Relaxed structures from a DFT study of an adlayer of CH3O on Ru(0001)

They can include metastable forms and reference structures, such as a clean host or a free molecule. Learned potentials proposed many of the starting structures, and made any amorphous part.

A slab (C12H36O12Ru64), relaxed in rev-vdW-DF2 with the first 32 atoms held:
124
Lattice="10.8425 0 0 -5.4212 9.3898 0 0 0 25" pbc="T T F"
Ru 0 1.565 6
Ru 2.711 1.565 6
Ru 5.421 1.565 6
Ru 8.132 1.565 6
Ru -1.355 3.912 6
Ru 1.355 3.912 6
Ru 4.066 3.912 6
Ru 6.777 3.912 6
Ru -2.711 6.26 6
Ru 0 6.26 6
Ru 2.711 6.26 6
Ru 5.421 6.26 6
Ru -4.066 8.607 6
Ru -1.355 8.607 6
Ru 1.355 8.607 6
Ru 4.066 8.607 6
Ru 1.355 0.783 8.138
Ru 4.066 0.783 8.138
Ru 6.777 0.783 8.138
Ru 9.487 0.783 8.138
Ru 0 3.13 8.138
Ru 2.711 3.13 8.138
Ru 5.421 3.13 8.138
Ru 8.132 3.13 8.138
Ru -1.355 5.477 8.138
Ru 1.355 5.477 8.138
Ru 4.066 5.477 8.138
Ru 6.777 5.477 8.138
Ru -2.711 7.825 8.138
Ru 0 7.825 8.138
Ru 2.711 7.825 8.138
Ru 5.421 7.825 8.138
Ru -4.062 8.603 10.245
Ru -0.016 1.558 10.255
Ru 2.731 1.556 10.255
Ru 5.41 1.556 10.272
Ru 8.149 1.558 10.268
Ru -1.359 3.911 10.294
Ru 1.364 3.915 10.263
Ru 4.077 3.917 10.293
Ru 6.781 3.904 10.267
Ru -2.711 6.261 10.268
Ru 0.002 6.257 10.259
Ru 2.719 6.256 10.283
Ru 5.419 6.252 10.271
Ru -1.36 8.609 10.267
Ru 1.362 8.603 10.295
Ru 4.062 8.61 10.279
Ru 1.357 0.822 12.243
Ru 6.779 0.879 12.324
Ru 0.097 3.062 12.332
Ru 2.633 3.083 12.322
Ru 8.046 3.059 12.349
Ru -1.365 5.569 12.33
Ru -0.128 7.764 12.316
Ru 5.487 7.839 12.277
Ru 9.526 0.745 12.443
Ru 4.037 0.76 12.436
Ru 5.514 3.057 12.355
Ru 1.329 5.481 12.407
Ru 6.763 5.469 12.398
Ru 4.059 5.585 12.38
Ru 2.856 7.744 12.372
Ru -2.74 7.807 12.385
O -1.348 3.9 13.54
O 1.351 8.586 13.471
O 4.076 3.892 13.563
O 1.372 2.315 13.856
O 6.789 2.319 13.912
O -1.375 7.061 13.862
O -4.12 7.837 13.974
O 3.435 6.686 14.078
O 6.768 5.134 14.438
O 0.975 5.38 14.444
H 2.327 0.089 14.666
H 0.525 0.229 14.662
O 4.172 0.799 14.669
O 9.423 0.824 14.659
C -4.043 8.957 14.838
C 1.41 8.777 14.883
C -1.42 3.781 14.965
C 4.068 3.826 14.988
H 4.906 7.8 15.038
H 2.316 9.356 15.041
H 0.511 9.331 15.14
H -1.493 2.712 15.151
H 3.927 2.778 15.237
C 1.362 2.41 15.272
C 6.759 2.352 15.34
H 5.029 4.195 15.333
H -2.319 4.303 15.275
H 3.251 4.449 15.347
C -1.398 7.107 15.278
C 4.092 7.113 15.251
H -0.518 4.223 15.38
H 1.464 7.803 15.357
H 0.387 2.109 15.649
H 1.567 3.435 15.557
H -2.361 7.493 15.611
H -0.609 7.767 15.635
H 2.127 1.756 15.69
H 7.606 1.79 15.729
H 5.824 1.911 15.674
H 6.823 3.386 15.668
C 6.777 5.661 15.729
H -1.247 6.103 15.678
C 1.289 5.633 15.776
H 4.478 6.237 15.779
H 6.605 6.739 15.78
H 3.372 7.61 15.912
H -4.079 8.602 15.89
C 9.544 0.67 16.044
H 2.355 5.798 15.978
C 4.05 0.673 16.054
H 0.756 6.5 16.202
H -3.114 5.461 16.262
H 3.179 0.08 16.392
H 10.433 0.102 16.373
H 0.973 4.794 16.438
H 6.002 5.187 16.372
H 4.929 0.186 16.538
H 8.678 0.151 16.511
H 9.599 1.649 16.577
H 3.961 1.654 16.578

A slab (C12H36O12Ru64), relaxed in rev-vdW-DF2 with the first 32 atoms held:
124
Lattice="10.8425 0 0 -5.4212 9.3898 0 0 0 25" pbc="T T F"
Ru 0 1.565 6
Ru 2.711 1.565 6
Ru 5.421 1.565 6
Ru 8.132 1.565 6
Ru -1.355 3.912 6
Ru 1.355 3.912 6
Ru 4.066 3.912 6
Ru 6.777 3.912 6
Ru -2.711 6.26 6
Ru 0 6.26 6
Ru 2.711 6.26 6
Ru 5.421 6.26 6
Ru -4.066 8.607 6
Ru -1.355 8.607 6
Ru 1.355 8.607 6
Ru 4.066 8.607 6
Ru 1.355 0.783 8.138
Ru 4.066 0.783 8.138
Ru 6.777 0.783 8.138
Ru 9.487 0.783 8.138
Ru 0 3.13 8.138
Ru 2.711 3.13 8.138
Ru 5.421 3.13 8.138
Ru 8.132 3.13 8.138
Ru -1.355 5.477 8.138
Ru 1.355 5.477 8.138
Ru 4.066 5.477 8.138
Ru 6.777 5.477 8.138
Ru -2.711 7.825 8.138
Ru 0 7.825 8.138
Ru 2.711 7.825 8.138
Ru 5.421 7.825 8.138
Ru -2.707 6.258 10.249
Ru -1.351 8.605 10.25
Ru 0 1.574 10.264
Ru 2.707 1.57 10.294
Ru 5.428 1.573 10.265
Ru 8.128 1.567 10.298
Ru -1.352 3.906 10.266
Ru 1.352 3.906 10.271
Ru 4.069 3.91 10.272
Ru 6.773 3.902 10.266
Ru 0.001 6.259 10.294
Ru 2.714 6.265 10.271
Ru 5.414 6.259 10.294
Ru -4.071 8.61 10.25
Ru 1.362 8.606 10.266
Ru 4.058 8.602 10.265
Ru 1.263 0.726 12.327
Ru 4.154 0.723 12.325
Ru 6.682 0.73 12.341
Ru 9.578 0.73 12.34
Ru 2.708 3.233 12.346
Ru 8.129 3.239 12.343
Ru -1.453 5.431 12.326
Ru 1.445 5.424 12.344
Ru 3.974 5.426 12.345
Ru 6.872 5.43 12.325
Ru -2.713 7.826 12.341
Ru -0.01 7.933 12.328
Ru 5.424 7.934 12.328
Ru 0.005 3.133 12.455
Ru 5.413 3.133 12.453
Ru 2.709 7.817 12.455
O 2.709 1.54 13.514
O 8.13 1.565 13.533
O -0.02 6.271 13.51
O 5.439 6.272 13.511
O -2.71 4.695 13.892
O 2.711 4.692 13.894
O -5.42 9.387 13.89
O -0.001 9.386 13.891
O 0.065 3.141 14.629
O 5.365 3.141 14.627
O 2.716 7.732 14.629
C 2.72 1.336 14.93
C -0.17 6.33 14.93
C 5.609 6.326 14.93
C 8.142 1.53 14.96
H 2.725 0.242 15.076
H -1.116 6.867 15.109
H 6.554 6.868 15.098
O -2.701 7.795 15.142
H 8.148 0.48 15.243
H 1.82 1.801 15.318
H 3.621 1.809 15.304
H 7.24 2.038 15.297
H 9.045 2.046 15.28
C 2.715 4.673 15.317
C 8.139 4.652 15.318
H -0.2 5.302 15.276
H 5.652 5.297 15.27
H 0.693 6.867 15.311
H 4.749 6.855 15.328
C 0.014 9.369 15.318
C 5.423 9.366 15.317
H -1.81 4.125 15.642
H -4.52 8.844 15.647
H 0.916 8.86 15.647
H -0.008 1 15.681
H 5.44 1.005 15.678
H 2.712 3.641 15.666
H 7.255 4.117 15.652
H 1.829 5.186 15.691
H 3.609 5.178 15.684
H -2.705 5.678 15.691
H -0.877 8.842 15.659
H 4.529 8.848 15.655
C 0.121 3.174 16.017
C 5.309 3.177 16.016
C 2.716 7.673 16.017
H -0.739 2.669 16.517
H 1.019 2.69 16.457
H 4.41 2.693 16.456
H 6.169 2.672 16.516
H 0.134 4.194 16.459
H 5.296 4.198 16.456
H 1.84 7.15 16.46
H 3.586 7.141 16.459
C -2.706 7.808 16.531
H 2.721 8.672 16.515
H -3.598 7.298 16.98
H -1.817 7.298 16.984
H -2.707 8.84 16.968

A slab (C12H36O12Ru64), relaxed in rev-vdW-DF2 with the first 32 atoms held:
124
Lattice="10.8425 0 0 -5.4212 9.3898 0 0 0 25" pbc="T T F"
Ru 0 1.565 6
Ru 2.711 1.565 6
Ru 5.421 1.565 6
Ru 8.132 1.565 6
Ru -1.355 3.912 6
Ru 1.355 3.912 6
Ru 4.066 3.912 6
Ru 6.777 3.912 6
Ru -2.711 6.26 6
Ru 0 6.26 6
Ru 2.711 6.26 6
Ru 5.421 6.26 6
Ru -4.066 8.607 6
Ru -1.355 8.607 6
Ru 1.355 8.607 6
Ru 4.066 8.607 6
Ru 1.355 0.783 8.138
Ru 4.066 0.783 8.138
Ru 6.777 0.783 8.138
Ru 9.487 0.783 8.138
Ru 0 3.13 8.138
Ru 2.711 3.13 8.138
Ru 5.421 3.13 8.138
Ru 8.132 3.13 8.138
Ru -1.355 5.477 8.138
Ru 1.355 5.477 8.138
Ru 4.066 5.477 8.138
Ru 6.777 5.477 8.138
Ru -2.711 7.825 8.138
Ru 0 7.825 8.138
Ru 2.711 7.825 8.138
Ru 5.421 7.825 8.138
Ru -0.014 1.554 10.258
Ru 2.725 1.558 10.26
Ru 5.407 1.555 10.264
Ru 8.148 1.556 10.263
Ru -1.359 3.909 10.293
Ru 1.36 3.918 10.273
Ru 4.069 3.909 10.288
Ru 6.778 3.905 10.261
Ru 0.005 6.25 10.269
Ru 2.709 6.249 10.268
Ru -2.708 6.259 10.268
Ru 5.421 6.265 10.269
Ru -4.065 8.599 10.279
Ru -1.359 8.606 10.27
Ru 1.354 8.599 10.291
Ru 4.075 8.606 10.269
Ru 1.355 0.82 12.256
Ru 6.775 0.88 12.313
Ru 0.097 3.069 12.334
Ru 2.629 3.083 12.33
Ru 5.51 3.056 12.346
Ru 8.038 3.055 12.34
Ru -1.354 5.564 12.334
Ru 4.061 5.553 12.333
Ru -0.128 7.76 12.324
Ru 2.847 7.755 12.326
Ru 4.033 0.758 12.435
Ru 9.519 0.76 12.437
Ru 6.779 5.463 12.389
Ru -2.714 7.803 12.371
Ru 5.437 7.814 12.363
Ru 1.354 5.489 12.451
O 1.361 8.584 13.448
O -1.359 3.892 13.529
O 4.079 3.896 13.554
O 1.362 2.347 13.88
O 6.777 2.319 13.904
O -1.335 7.028 13.893
O 4.058 7.028 13.886
O -4.062 7.862 13.972
O 6.798 5.122 14.413
O 1.386 5.602 14.587
H 0.454 0.182 14.666
H 2.267 0.18 14.675
O 4.165 0.795 14.677
O 9.406 0.807 14.659
C -4.062 8.979 14.84
C 1.361 8.779 14.858
C -1.316 3.803 14.951
C 4.104 3.788 14.974
H 0.435 9.309 15.069
H 2.244 9.381 15.061
H -1.227 2.742 15.175
H 4.146 2.721 15.182
C 1.381 2.439 15.297
C 6.803 2.359 15.331
H -2.246 4.213 15.336
H 3.189 4.244 15.345
H 4.992 4.301 15.329
H -0.447 4.37 15.274
C -1.341 7.076 15.311
C 4.078 7.073 15.303
H 1.405 7.798 15.316
H 1.303 3.481 15.592
H 5.037 7.475 15.634
H -2.17 7.7 15.647
H 5.957 1.795 15.718
H 0.543 1.879 15.713
H 7.737 1.924 15.674
H 2.312 2.017 15.673
H 6.736 3.397 15.651
C 6.807 5.666 15.696
H -1.464 6.071 15.716
H 3.945 6.07 15.712
H 6.925 6.75 15.721
H -0.407 7.495 15.682
H 3.279 7.713 15.671
H -4.069 8.615 15.889
C 9.515 0.664 16.044
C 1.378 5.629 15.974
C 4.051 0.664 16.062
H 7.626 5.243 16.319
H 5.882 5.432 16.263
H 10.392 0.082 16.382
H 3.115 0.187 16.41
H 2.181 5.022 16.449
H 0.434 5.264 16.434
H 1.522 6.638 16.418
H 4.869 0.064 16.522
H 8.638 0.162 16.512
H 4.092 1.645 16.595
H 9.585 1.644 16.575
